Relaxed surfaces of Cd5PdCs4S8 (C2)

Miller indices refer to the conventional cell with roughly a = 6.2 Å, b = 25.2 Å, c = 7.8 Å, beta = 113.3°. A slab's termination, or an adsorbate's site, needn't be the most stable one. Unless it was free, the lattice is the bulk crystal's, which may come from another functional.

A (001) slab (10 Cd, 8 Cs, 2 Pd and 16 S atoms), relaxed in r2SCAN+rVV10 with the first 12 atoms held:
36
Lattice="5.9613 0 0 -2.9806 12.3799 0 0 0 30.3996" pbc="T T F"
S 4.103 4.532 13.017
S -1.676 7.756 13.035
S 1.419 10.903 13.118
S 1.219 1.658 13.223
Cs 4.311 1.498 15.2
Cs 1.331 4.472 15.2
Cs 1.331 8.128 15.2
Cs -1.65 10.949 15.2
S 1.442 1.658 17.176
S 1.243 10.903 17.281
S 4.52 4.532 17.382
S -1.624 7.756 17.364
Cs 1.409 11.077 8.597
Cs -1.065 6 9.204
S 4.783 1.719 10.104
S -1.517 10.848 10.212
S 1.841 4.562 10.434
S 1.635 7.777 10.374
Cd 0.024 0.105 11.644
Cd 2.964 2.533 11.598
Cd -0.012 3.468 11.702
Cd -0.049 9.252 11.684
Cd 2.961 9.414 11.734
Pd 2.911 6.17 11.781
Pd -0.242 6.149 18.612
Cd -0.349 2.577 18.667
Cd 2.659 3.505 18.702
Cd -0.319 9.433 18.74
Cd 2.71 0.053 18.759
Cd 2.68 9.316 18.764
S 0.805 4.519 20.023
S 1.01 7.721 19.955
S -1.819 10.891 20.177
S 3.86 1.74 20.287
Cs 3.758 6.317 21.178
Cs 0.874 1.345 21.893

A (101) slab (30 Cd, 24 Cs, 6 Pd and 48 S atoms), relaxed in r2SCAN+rVV10 with the first 36 atoms held:
108
Lattice="11.6148 0 0 0 24.7598 0 0 0 25.7589" pbc="T T F"
S 7.134 13.856 11.788
S 6.911 23.101 11.824
S 7.093 4.624 11.923
S 11.518 7.848 11.913
Cd 9.238 3.17 11.98
Cs 3.431 4.251 11.98
S 11.384 4.624 12.037
S 6.959 7.848 12.047
Cs 3.431 7.908 11.98
Cd 9.238 8.84 11.98
Cd 9.238 12.318 11.98
Cs 3.431 13.811 11.98
Cd 9.238 15.337 11.98
Pd 9.238 18.602 11.98
Cd 9.238 22.185 11.98
Cs 3.431 23.262 11.98
S 11.565 23.101 12.136
S 11.342 13.856 12.172
S 4.757 1.476 13.587
S 4.535 10.722 13.623
S 4.716 17.004 13.722
S 9.141 20.228 13.712
Cs 1.054 1.431 13.779
Cd 6.862 2.957 13.779
Pd 6.862 6.222 13.779
Cd 6.862 9.806 13.779
Cs 1.054 10.882 13.779
Cd 6.862 15.55 13.779
Cs 1.054 16.631 13.779
S 9.007 17.004 13.836
S 4.582 20.228 13.846
Cs 1.054 20.288 13.779
Cd 6.862 21.22 13.779
Cd 6.862 24.698 13.779
S 9.188 10.722 13.935
S 8.966 1.476 13.971
Cs 9.533 3.957 7.132
S 5.855 3.923 7.815
S 0.427 14.569 7.871
Cd 3.84 5.141 8.239
S 11.332 23.339 8.156
Cd 2.606 15.945 8.339
S 11.384 7.746 8.423
Cs 8.672 13.821 8.374
S 4.263 14.043 8.374
Cs 8.029 23.081 8.436
Cd 2.116 8.313 8.489
S 3.76 22.314 8.533
S 1.242 4.813 8.585
Cd 2.059 12.828 8.589
Cd 2.043 24.087 8.58
S 4.363 7.611 8.659
Cs 7.595 6.67 9.029
Pd 2.505 18.562 9.56
S 2.578 20.808 9.585
S 9.591 1.854 9.791
Cd 0.067 21.371 9.756
S 2.044 10.737 9.87
Cd 11.34 9.802 9.973
S 9.029 10.714 10.031
Cs 5.551 10.858 9.985
Cd 0.361 3.031 10.07
Cd 11.59 15.699 10.121
S 9.385 17.019 10.144
Cs 5.895 1.611 10.152
Pd 0.152 6.246 10.209
Cs 5.793 16.482 10.239
Cd 11.159 0.004 10.342
S 2.086 1.159 10.275
S 9.469 20.268 10.251
Cs 5.806 20.13 10.513
S 2.213 16.718 10.766
S 2.272 4.338 14.993
Cs 10.294 7.75 15.246
Cd 4.941 12.384 15.417
Cs 10.307 4.102 15.52
S 6.631 7.888 15.508
S 2.399 13.539 15.484
Pd 4.333 18.626 15.55
Cd 4.509 3.319 15.638
S 6.715 4.639 15.615
Cs 10.205 13.991 15.607
Cd 4.124 15.411 15.689
S 7.071 23.093 15.728
Cd 4.759 22.182 15.786
Cs 10.549 23.238 15.774
S 2.441 23.117 15.889
Cd 4.418 8.991 16.003
S 6.509 14.234 15.968
Pd 1.98 6.182 16.199
S 1.907 8.428 16.174
Cs 8.505 19.05 16.73
S 0.122 19.99 17.1
Cd 2.426 0.448 17.17
S 0.725 9.935 17.226
Cd 2.442 11.707 17.179
S 3.243 17.193 17.174
Cs 8.071 10.701 17.323
S 4.716 20.126 17.336
Cd 2.369 20.692 17.27
Cs 7.428 1.441 17.385
S 0.222 1.663 17.385
Cd 1.879 3.565 17.42
Cd 0.645 17.521 17.52
S 4.768 10.959 17.603
S 4.058 2.189 17.888
S 10.245 16.303 17.943
Cs 6.567 16.337 18.627

A (001) slab (10 Cd, 8 Cs, 2 Pd and 16 S atoms), relaxed in r2SCAN+rVV10 with the first 14 atoms held:
36
Lattice="5.9613 0 0 -2.9806 12.3799 0 0 0 28.4231" pbc="T T F"
Cd 0 0.061 11.695
Cd 2.981 2.574 11.695
Cd 0 3.54 11.695
Pd 2.981 6.158 11.695
Cd 0 9.21 11.695
Cd 2.981 9.423 11.695
S 4.103 4.532 13.017
S -1.676 7.756 13.035
S 1.419 10.903 13.118
S 1.219 1.658 13.223
Cs 4.311 1.498 15.2
Cs 1.331 4.472 15.2
Cs 1.331 8.128 15.2
Cs -1.65 10.949 15.2
Cs 1.651 1.604 8.345
Cs -1.563 8.315 8.305
Cs 1.444 11.047 8.478
Cs 4.704 4.749 8.737
S 4.694 1.632 10.065
S 1.54 8.004 10.072
S -1.495 10.986 10.171
S 1.793 4.455 10.254
S -1.635 8.032 16.993
S 4.22 4.37 17.25
S 1.414 1.532 17.365
S 1.263 10.878 17.391
Pd -0.498 6.196 18.082
Cd -0.51 2.429 18.582
Cd 3.111 9.781 18.584
S 1.678 6.913 18.795
Cd 0.05 8.97 18.8
Cd 2.508 3.477 18.9
Cd 2.772 0.003 19.097
S 0.84 5.244 19.747
S 3.865 1.896 20.348
S -1.269 10.44 20.325

A (130) slab (15 Cd, 12 Cs, 3 Pd and 24 S atoms), relaxed in r2SCAN+rVV10 with the first 21 atoms held:
54
Lattice="7.7476 0 0 3.8085 14.789 0 0 0 30.1114" pbc="T T F"
S 8.154 11.41 12.705
Cs 3.874 3.559 12.891
Cd 9.017 8.875 13.144
S 7.029 7.433 13.538
Cs 6.413 14.512 13.606
Pd 7.748 5.209 13.97
Cs 5.143 10.585 14.261
Cd 6.478 1.178 14.557
S 8.405 2.913 14.561
Cs 3.874 6.62 14.892
Cd 9.017 11.787 15.047
S 10.97 13.516 15.213
S 9.881 9.491 15.642
Cd 7.748 8.208 15.93
S 4.551 1.878 16.144
S 8.466 5.706 16.181
S 7.064 12.633 16.564
Cd 9.017 14.314 16.698
S 5.615 8.459 17.22
Cs 1.335 0.608 17.406
Cd 6.478 5.925 17.659
S 10.558 14.436 8.038
Cd 3.182 12.14 8.619
Cs 5.142 2.769 9.099
S 9.548 10.138 9.061
Pd 2.706 8.108 9.767
Cs 7.62 13.615 9.818
S 3.402 5.926 9.924
Cd 0.033 0.008 10.321
Cs 6.413 8.968 10.332
S 1.959 1.7 10.547
Cd 9.03 5.378 10.758
S 4.639 12.332 10.845
Cd 10.291 11.195 11.478
S 6.941 4.815 11.682
S 3.364 8.658 11.848
S 5.893 0.86 11.987
Cd 7.932 2.483 12.111
Cs 3.82 11.514 18.171
S 4.483 4.466 18.281
Pd 5.172 2.18 18.563
Cs 2.726 7.659 19.035
S 9.711 14.696 19.032
Cd 7.745 12.97 19.079
Cd 6.527 8.791 19.684
S 7.539 6.457 20.057
S 8.372 10.673 20.061
Cd 5.935 4.695 20.459
S 5.856 13.83 20.566
Cs 2.083 2.758 20.677
S 5.551 2.39 20.882
S 4.633 9.637 21.156
Cd 6.177 11.481 21.194
Cs 10.428 12.915 21.876

A (13-1) slab (15 Cd, 12 Cs, 3 Pd and 24 S atoms), relaxed in r2SCAN+rVV10 with the first 18 atoms held:
54
Lattice="7.498 0 0 -3.174 14.9381 0 0 0 29.6335" pbc="T T F"
Cs 3.749 9.019 12.809
Cd -1.058 14.27 12.992
S 0.4 1.129 13.309
Cs 4.807 4.994 13.454
S -1.834 11.943 13.792
Cd 1.058 5.767 13.975
S 3.832 0.297 14.541
S -0.804 7.66 14.533
Pd 2.116 2.038 14.82
S 0.482 3.71 15.249
S 1.834 11.024 15.154
Cd 0 12.887 15.421
S 2.92 6.992 15.523
Cd 1.058 8.649 15.922
Cs 3.749 13.783 16.026
S 3.751 3.061 16.21
Cd 2.116 5.008 16.825
Cs 4.807 9.886 16.757
Cd -0.463 2.402 8.341
S 6.222 4.638 8.289
Cs 1.696 12.401 8.288
Cs 3.15 6.107 8.519
S 6.641 0.175 9.199
S 1.585 3.338 9.714
Cd -1.447 9.04 9.712
S 4.48 10.869 9.72
Pd 0.074 5.152 10.135
S -0.325 14.149 10.572
Cd 0.957 1.059 10.728
S 5.898 6.778 10.658
S 0.708 10.102 10.804
Cs 4.557 2.108 11.1
Cd -1.183 11.815 11.179
S 1.722 6.112 11.657
Cs 2.678 13.089 12.102
Cd 0.112 8.082 12.159
Cs 5.923 5.732 17.234
Cd 0.945 11.122 17.598
S -0.693 12.968 17.911
Cs 7.076 1.807 18.256
S 0.287 8.737 18.438
Cd 3.2 2.631 18.575
S 1.358 4.563 19.199
S 2.68 11.904 19.242
Pd 1.038 13.775 19.493
Cd 2.286 9.466 19.813
S 2.704 0.607 19.939
S 5.041 3.982 20.239
Cd 3.218 5.735 20.265
S 3.691 7.957 21.084
Cs -2.052 12.697 21.064
S 2.578 14.537 21.086
Cd 4.669 1.729 21.176
Cs -0.495 6.753 21.202
